Crystal record: CaMgAg4Au (I-4m2)

CaMgAg4Au was derived from CaMgAg5 (I-4m2; itself a constructed crystal) by replacing 20% of the Ag by Au in an ordered pattern.

How was it computed?
We optimised the atoms and lattice with plane-wave r2SCAN in our DFT code, keeping the symmetry. For comparison we relaxed it with the hybrid HSE06 (our DFT code), PBEsol (our DFT code) and the machine-learned potential PET-OMAD-S.

Computing times, on virtual CPUs of a shared AMD EPYC server
Method | k-points | One run
r2SCAN (our DFT code) | 8×8×8 | 83 s on 1 CPU
r2SCAN (VASP) | 8×8×8 | not given
PBEsol (our DFT code) | 8×8×8 | 44 s on 1 CPU
r2SCAN+D3(BJ)-ATM+SOC (our DFT code) | 8×8×8 | 88 s on 2 CPUs
HSE06 (our DFT code) | 7×7×7 | 56 s on 8 CPUs
HSE12s (our DFT code) | 7×7×7 | 64 s on 8 CPUs
PET-OMAD-S | n/a | under 1 s on 1 CPU
One run is the wall time to compute the 7-atom cell from scratch, at fixed geometry with those k-points, plus any analysis of its bands, orbitals and charges, which differs between methods.

HSE06 tends to make a metal's bands too wide and its moments too large, so a GGA is often nearer to measurement. The density of states is a broadened average over interpolated bands, and can be 20% or more from the value at the Fermi level itself.

Where are the atoms?
The crystal is tetragonal, I-4m2 (No. 119), with a = 7.148 Å, c = 5.378 Å. Its sites are Mg 2d (1/2, 0, 1/4); Ca 2a (0, 0, 0); Au 2c (0, 1/2, 1/4); Ag 8g (0.305, 0.305, 0).

What is known of its stability?
At 0 K, PET-OMAD-S finds no imaginary vibration in a supercell of 56 atoms.

What does the calculation predict?
Method | Formation energy (eV/atom) | Volume per atom (Å³) | Bulk modulus (GPa) | Density of states within 0.4 eV of E_F (states/eV per atom)
r2SCAN | −0.274 | 19.63 | n/a | 0.37
HSE06 | −0.269 | 20.13 | n/a | 0.33
PBEsol | −0.284 | 19.07 | n/a | 0.39
PET-OMAD-S | −0.279 | 18.98 | 80 | n/a

It has no band gap in r2SCAN. It has none in HSE06 or HSE12s either.